Relaxed structures from a DFT study of these cases:
- atomic F on the Ir(111) surface; 1.7 F atoms/nm²
- subsurface interstitial F under the Ir(111) surface; 1.7 F atoms/nm²
- inward diffusion of F at the Ir(111) surface; 1.7 F atoms/nm²
- outward diffusion of F at the Ir(111) surface; 1.7 F atoms/nm²
- the transition state for diffusion of F into the Ir(111) surface; 1.7 F atoms/nm²

They can include metastable forms, forms that only their symmetry keeps from distorting, and reference structures, such as a clean host or a free molecule. Many lattices were held, and may come from another functional. Learned potentials proposed many of the starting structures, and made any amorphous part.

A slab (1 F and 54 Ir atoms), relaxed in rev-vdW-DF2 with the first 18 atoms held:
55
Lattice="8.1915 0 0 -4.0958 7.0941 0 0 0 24.6" pbc="T T F"
Ir 1.365 0.788 5.5
Ir 4.096 0.788 5.5
Ir 6.826 0.788 5.5
Ir 0 3.153 5.5
Ir 2.731 3.153 5.5
Ir 5.461 3.153 5.5
Ir -1.365 5.518 5.5
Ir 1.365 5.518 5.5
Ir 4.096 5.518 5.5
Ir 0 0 7.73
Ir 2.731 0 7.73
Ir 5.461 0 7.73
Ir -1.365 2.365 7.73
Ir 1.365 2.365 7.73
Ir 4.096 2.365 7.73
Ir -2.73 4.729 7.73
Ir 0 4.729 7.73
Ir 2.73 4.729 7.73
Ir 0 1.576 9.936
Ir 2.731 1.579 9.939
Ir 5.46 1.579 9.939
Ir -1.368 3.94 9.939
Ir 1.368 3.94 9.939
Ir 4.096 3.941 9.942
Ir -2.732 6.304 9.939
Ir 0 6.306 9.938
Ir 2.732 6.304 9.939
Ir 1.365 0.788 12.165
Ir 4.096 0.786 12.173
Ir 6.826 0.788 12.165
Ir 0 3.152 12.165
Ir 2.73 3.152 12.174
Ir 5.462 3.152 12.174
Ir -1.364 5.518 12.173
Ir 1.364 5.518 12.173
Ir 4.096 5.518 12.174
Ir 1.367 2.364 14.381
Ir 4.096 2.382 14.419
Ir 6.825 2.364 14.381
Ir 0 4.731 14.373
Ir 2.747 4.719 14.419
Ir 5.445 4.719 14.419
Ir -1.363 7.092 14.373
Ir 1.363 7.092 14.373
Ir 4.096 7.092 14.381
Ir 0 1.576 16.571
Ir 2.711 1.552 16.561
Ir 5.48 1.552 16.561
Ir -1.336 3.934 16.56
Ir 1.336 3.934 16.56
Ir 4.096 3.94 16.636
Ir -2.72 6.332 16.56
Ir 0 6.304 16.56
Ir 2.721 6.332 16.56
F 4.094 3.939 18.6

A slab (1 F and 54 Ir atoms), relaxed in rev-vdW-DF2 with the first 18 atoms held:
55
Lattice="8.1915 0 0 -4.0958 7.0941 0 0 0 24.6" pbc="T T F"
Ir 1.365 0.788 5.5
Ir 4.096 0.788 5.5
Ir 6.826 0.788 5.5
Ir 0 3.153 5.5
Ir 2.731 3.153 5.5
Ir 5.461 3.153 5.5
Ir -1.365 5.518 5.5
Ir 1.365 5.518 5.5
Ir 4.096 5.518 5.5
Ir 0 0 7.73
Ir 2.731 0 7.73
Ir 5.461 0 7.73
Ir -1.365 2.365 7.73
Ir 1.365 2.365 7.73
Ir 4.096 2.365 7.73
Ir -2.73 4.729 7.73
Ir 0 4.729 7.73
Ir 2.73 4.729 7.73
Ir 0.001 1.576 9.938
Ir 2.729 1.577 9.939
Ir 5.464 1.577 9.939
Ir -1.364 3.941 9.935
Ir 1.367 3.94 9.938
Ir 4.095 3.937 9.94
Ir -2.728 6.308 9.94
Ir 0.002 6.303 9.938
Ir 2.727 6.308 9.94
Ir 1.363 0.784 12.177
Ir 4.097 0.787 12.166
Ir 6.83 0.781 12.171
Ir -0.004 3.155 12.166
Ir 2.734 3.157 12.177
Ir 5.461 3.15 12.171
Ir -1.363 5.519 12.171
Ir 1.373 5.518 12.171
Ir 4.102 5.514 12.164
Ir -0.005 0.027 14.423
Ir 5.455 0.004 14.385
Ir -1.357 2.365 14.392
Ir 1.359 2.368 14.376
Ir 4.097 2.365 14.378
Ir 0.003 4.722 14.392
Ir 2.705 4.721 14.423
Ir 5.458 4.731 14.37
Ir -1.365 7.093 14.378
Ir 2.767 1.555 16.545
Ir -1.438 3.983 16.545
Ir 0.014 1.536 16.6
Ir 5.461 1.587 16.569
Ir 1.407 3.949 16.6
Ir 4.1 3.929 16.563
Ir -2.719 6.307 16.563
Ir -0.008 6.301 16.569
Ir 2.712 6.317 16.569
F 0.507 2.86 18.299

A slab (1 F and 54 Ir atoms), relaxed in rev-vdW-DF2 with the first 18 atoms held:
55
Lattice="8.1915 0 0 -4.0958 7.0941 0 0 0 24.6" pbc="T T F"
Ir 1.365 0.788 5.5
Ir 4.096 0.788 5.5
Ir 6.826 0.788 5.5
Ir 0 3.153 5.5
Ir 2.731 3.153 5.5
Ir 5.461 3.153 5.5
Ir -1.365 5.518 5.5
Ir 1.365 5.518 5.5
Ir 4.096 5.518 5.5
Ir 0 0 7.73
Ir 2.731 0 7.73
Ir 5.461 0 7.73
Ir -1.365 2.365 7.73
Ir 1.365 2.365 7.73
Ir 4.096 2.365 7.73
Ir -2.73 4.729 7.73
Ir 0 4.729 7.73
Ir 2.73 4.729 7.73
Ir -0.014 1.585 9.913
Ir 2.73 1.578 9.948
Ir 5.475 1.585 9.912
Ir -1.365 3.924 9.913
Ir -2.732 6.305 9.948
Ir 0.001 6.305 9.947
Ir 1.373 3.946 9.951
Ir 4.088 3.946 9.951
Ir 2.73 6.296 9.951
Ir 1.179 0.896 12.072
Ir 4.283 0.896 12.072
Ir -1.365 5.302 12.072
Ir 6.827 0.772 12.241
Ir 2.731 3.125 12.215
Ir 0.015 3.161 12.242
Ir 5.447 3.161 12.241
Ir 1.342 5.532 12.215
Ir 4.121 5.532 12.215
F 2.731 0 13.082
Ir 2.731 4.729 14.43
Ir 0.027 0.008 14.467
Ir 5.436 0.008 14.465
Ir 1.372 2.338 14.466
Ir 4.091 2.338 14.466
Ir -1.364 2.365 14.497
Ir -2.709 4.748 14.466
Ir -0.02 4.748 14.466
Ir 2.732 0 15.073
Ir 0.016 1.567 16.673
Ir 5.444 1.567 16.672
Ir 1.372 3.946 16.666
Ir 4.088 3.945 16.665
Ir -1.366 3.96 16.673
Ir 2.729 6.298 16.665
Ir 2.73 1.739 16.863
Ir -2.871 6.225 16.862
Ir 0.139 6.226 16.866

A slab (1 F and 54 Ir atoms), relaxed in rev-vdW-DF2 with the first 18 atoms held:
55
Lattice="8.1915 0 0 -4.0958 7.0941 0 0 0 24.6" pbc="T T F"
Ir 1.365 0.788 5.5
Ir 4.096 0.788 5.5
Ir 6.826 0.788 5.5
Ir 0 3.153 5.5
Ir 2.731 3.153 5.5
Ir 5.461 3.153 5.5
Ir -1.365 5.518 5.5
Ir 1.365 5.518 5.5
Ir 4.096 5.518 5.5
Ir 0 0 7.73
Ir 2.731 0 7.73
Ir 5.461 0 7.73
Ir -1.365 2.365 7.73
Ir 1.365 2.365 7.73
Ir 4.096 2.365 7.73
Ir -2.73 4.729 7.73
Ir 0 4.729 7.73
Ir 2.73 4.729 7.73
Ir 0.053 1.607 9.899
Ir 5.408 1.607 9.899
Ir 2.73 6.244 9.899
Ir 2.731 1.58 9.956
Ir -1.365 3.947 9.963
Ir 1.368 3.94 9.956
Ir 4.094 3.94 9.956
Ir -2.726 6.304 9.963
Ir -0.004 6.303 9.963
Ir 6.826 0.788 11.819
Ir 1.349 0.783 12.228
Ir 4.113 0.783 12.228
Ir -0.013 3.141 12.228
Ir 5.474 3.141 12.228
Ir -1.364 5.518 12.207
Ir 1.37 5.535 12.228
Ir 4.092 5.535 12.228
Ir 2.731 3.153 12.258
F 6.826 0.789 13.783
Ir 1.35 2.356 14.483
Ir 4.111 2.356 14.483
Ir -2.728 4.732 14.471
Ir -0.003 4.732 14.472
Ir 2.73 4.747 14.483
Ir -1.366 7.092 14.472
Ir -1.366 2.618 14.68
Ir -3.878 6.969 14.679
Ir 1.146 6.968 14.681
Ir -0.006 1.574 16.691
Ir 2.731 1.589 16.683
Ir 5.467 1.573 16.692
Ir 1.376 3.935 16.683
Ir 4.084 3.934 16.683
Ir 2.731 6.313 16.691
Ir -1.365 4.007 16.813
Ir -2.675 6.271 16.811
Ir -0.058 6.273 16.813

A slab (1 F and 54 Ir atoms), relaxed in rev-vdW-DF2 with the first 18 atoms held:
55
Lattice="8.1915 0 0 -4.0958 7.0941 0 0 0 24.6" pbc="T T F"
Ir 1.365 0.788 5.5
Ir 4.096 0.788 5.5
Ir 6.826 0.788 5.5
Ir 0 3.153 5.5
Ir 2.731 3.153 5.5
Ir 5.461 3.153 5.5
Ir -1.365 5.518 5.5
Ir 1.365 5.518 5.5
Ir 4.096 5.518 5.5
Ir 0 0 7.73
Ir 2.731 0 7.73
Ir 5.461 0 7.73
Ir -1.365 2.365 7.73
Ir 1.365 2.365 7.73
Ir 4.096 2.365 7.73
Ir -2.73 4.729 7.73
Ir 0 4.729 7.73
Ir 2.73 4.729 7.73
Ir 0.001 1.587 9.936
Ir 2.728 1.576 9.932
Ir 5.464 1.574 9.931
Ir -1.369 3.935 9.94
Ir 1.367 3.94 9.937
Ir 4.095 3.942 9.932
Ir -2.725 6.302 9.933
Ir 0.003 6.312 9.94
Ir 2.722 6.299 9.936
Ir -1.343 5.505 12.146
Ir 1.373 0.776 12.161
Ir 4.09 0.769 12.178
Ir 6.821 0.791 12.164
Ir 0.003 3.144 12.161
Ir 2.711 3.164 12.171
Ir 5.475 3.167 12.179
Ir 1.375 5.52 12.16
Ir 4.11 5.517 12.161
Ir 2.713 0.019 14.366
Ir 5.469 0.028 14.372
Ir 8.185 0.003 14.36
Ir 1.381 2.336 14.392
Ir 6.808 2.344 14.372
Ir 4.071 2.379 14.408
Ir 2.762 4.73 14.392
Ir 5.434 4.735 14.366
F 0.031 4.711 14.455
Ir 1.017 4.142 16.317
Ir -0.034 1.63 16.544
Ir -2.696 6.286 16.533
Ir 2.665 6.307 16.543
Ir 2.67 1.47 16.648
Ir 5.455 1.58 16.574
Ir -1.497 3.875 16.59
Ir 4.16 4.047 16.649
Ir -0.01 6.453 16.591
Ir 2.344 3.377 18.15

A slab (1 F and 54 Ir atoms), relaxed in rev-vdW-DF2 with the first 18 atoms held:
55
Lattice="8.1915 0 0 -4.0958 7.0941 0 0 0 24.6" pbc="T T F"
Ir 1.365 0.788 5.5
Ir 4.096 0.788 5.5
Ir 6.826 0.788 5.5
Ir 0 3.153 5.5
Ir 2.731 3.153 5.5
Ir 5.461 3.153 5.5
Ir -1.365 5.518 5.5
Ir 1.365 5.518 5.5
Ir 4.096 5.518 5.5
Ir 0 0 7.73
Ir 2.731 0 7.73
Ir 5.461 0 7.73
Ir -1.365 2.365 7.73
Ir 1.365 2.365 7.73
Ir 4.096 2.365 7.73
Ir -2.73 4.729 7.73
Ir 0 4.729 7.73
Ir 2.73 4.729 7.73
Ir 0 1.572 9.94
Ir 2.73 1.577 9.936
Ir 5.462 1.577 9.936
Ir -1.369 3.944 9.94
Ir 1.369 3.944 9.941
Ir 4.096 3.938 9.939
Ir -2.728 6.308 9.939
Ir 0 6.305 9.936
Ir 2.728 6.307 9.939
Ir 1.362 0.792 12.173
Ir 4.095 0.788 12.164
Ir 6.829 0.793 12.173
Ir 0.001 3.153 12.166
Ir 2.726 3.154 12.173
Ir 5.466 3.154 12.172
Ir -1.364 5.513 12.172
Ir 1.363 5.513 12.173
Ir 4.096 5.518 12.165
Ir 2.736 0.004 14.382
Ir 5.454 0.004 14.382
Ir 1.383 2.355 14.409
Ir 4.096 2.358 14.382
Ir 6.806 2.354 14.411
Ir 2.734 4.732 14.379
Ir 5.457 4.732 14.379
Ir -0.001 4.753 14.411
Ir 4.095 7.09 14.379
Ir 0 1.559 16.564
Ir 2.667 1.613 16.575
Ir 5.521 1.612 16.578
Ir 4.095 3.947 16.56
Ir -1.382 3.951 16.564
Ir 1.38 3.95 16.564
Ir 0 6.236 16.578
Ir -2.736 6.304 16.56
Ir 2.736 6.302 16.559
F 4.119 0.78 18.216

A slab (1 F and 54 Ir atoms), relaxed in rev-vdW-DF2 with the first 18 atoms held:
55
Lattice="8.1915 0 0 -4.0958 7.0941 0 0 0 24.6" pbc="T T F"
Ir 1.365 0.788 5.5
Ir 4.096 0.788 5.5
Ir 6.826 0.788 5.5
Ir 0 3.153 5.5
Ir 2.731 3.153 5.5
Ir 5.461 3.153 5.5
Ir -1.365 5.518 5.5
Ir 1.365 5.518 5.5
Ir 4.096 5.518 5.5
Ir 0 0 7.73
Ir 2.731 0 7.73
Ir 5.461 0 7.73
Ir -1.365 2.365 7.73
Ir 1.365 2.365 7.73
Ir 4.096 2.365 7.73
Ir -2.73 4.729 7.73
Ir 0 4.729 7.73
Ir 2.73 4.729 7.73
Ir -0.01 1.573 9.936
Ir 2.74 1.573 9.937
Ir 5.461 1.579 9.938
Ir -1.365 3.94 9.932
Ir 1.365 3.947 9.933
Ir 4.094 3.94 9.932
Ir -2.731 6.31 9.931
Ir -0.007 6.306 9.94
Ir 2.737 6.306 9.94
Ir 1.365 5.547 12.148
Ir 1.365 0.784 12.165
Ir 4.089 0.795 12.161
Ir 6.832 0.795 12.161
Ir 5.46 3.133 12.171
Ir 0.006 3.166 12.161
Ir 2.723 3.166 12.162
Ir -1.347 5.524 12.178
Ir 4.076 5.523 12.178
Ir -1.349 2.395 14.391
Ir 1.364 2.356 14.359
Ir 4.077 2.396 14.392
Ir -0.007 4.708 14.365
Ir 2.734 4.709 14.366
Ir 5.46 4.702 14.408
Ir -4.07 7.086 14.374
Ir -1.392 7.086 14.374
F 5.46 0.07 14.466
Ir 5.458 1.198 16.34
Ir -0.032 1.524 16.542
Ir 2.757 1.525 16.542
Ir 1.362 3.972 16.53
Ir -1.245 3.953 16.647
Ir 3.969 3.952 16.649
Ir -0.113 6.232 16.586
Ir 2.841 6.232 16.586
Ir -2.732 6.299 16.575
Ir 5.459 2.739 18.169

A slab (1 F and 54 Ir atoms), relaxed in rev-vdW-DF2 with the first 18 atoms held:
55
Lattice="8.1915 0 0 -4.0958 7.0941 0 0 0 24.6" pbc="T T F"
Ir 1.365 0.788 5.5
Ir 4.096 0.788 5.5
Ir 6.826 0.788 5.5
Ir 0 3.153 5.5
Ir 2.731 3.153 5.5
Ir 5.461 3.153 5.5
Ir -1.365 5.518 5.5
Ir 1.365 5.518 5.5
Ir 4.096 5.518 5.5
Ir 0 0 7.73
Ir 2.731 0 7.73
Ir 5.461 0 7.73
Ir -1.365 2.365 7.73
Ir 1.365 2.365 7.73
Ir 4.096 2.365 7.73
Ir -2.73 4.729 7.73
Ir 0 4.729 7.73
Ir 2.73 4.729 7.73
Ir -0.009 1.571 9.931
Ir 2.738 1.571 9.929
Ir 5.459 1.58 9.943
Ir -1.366 3.939 9.931
Ir 1.365 3.949 9.928
Ir 4.099 3.943 9.933
Ir -2.732 6.307 9.931
Ir -0.002 6.305 9.944
Ir 2.732 6.303 9.943
Ir 2.72 3.149 12.147
Ir 1.367 0.793 12.152
Ir 4.112 0.785 12.178
Ir 6.809 0.779 12.172
Ir 5.458 3.141 12.18
Ir 0.003 3.152 12.154
Ir -1.355 5.524 12.174
Ir 1.369 5.534 12.178
Ir 4.085 5.522 12.179
Ir 1.371 2.368 14.305
Ir 4.141 2.343 14.394
Ir 6.799 2.339 14.376
Ir -2.72 4.735 14.418
Ir 0.013 4.753 14.358
Ir 2.737 4.774 14.389
Ir -1.34 7.093 14.359
Ir 4.064 7.085 14.374
Ir 0.033 6.325 16.419
Ir 5.455 1.525 16.484
Ir 0.042 1.604 16.483
Ir 2.752 1.568 16.505
Ir 1.366 3.967 16.504
Ir 2.678 6.325 16.471
Ir -1.227 3.872 16.613
Ir 3.963 3.867 16.613
Ir -2.726 6.465 16.614
F 6.124 0.439 18.281
Ir -2.729 4.735 18.337
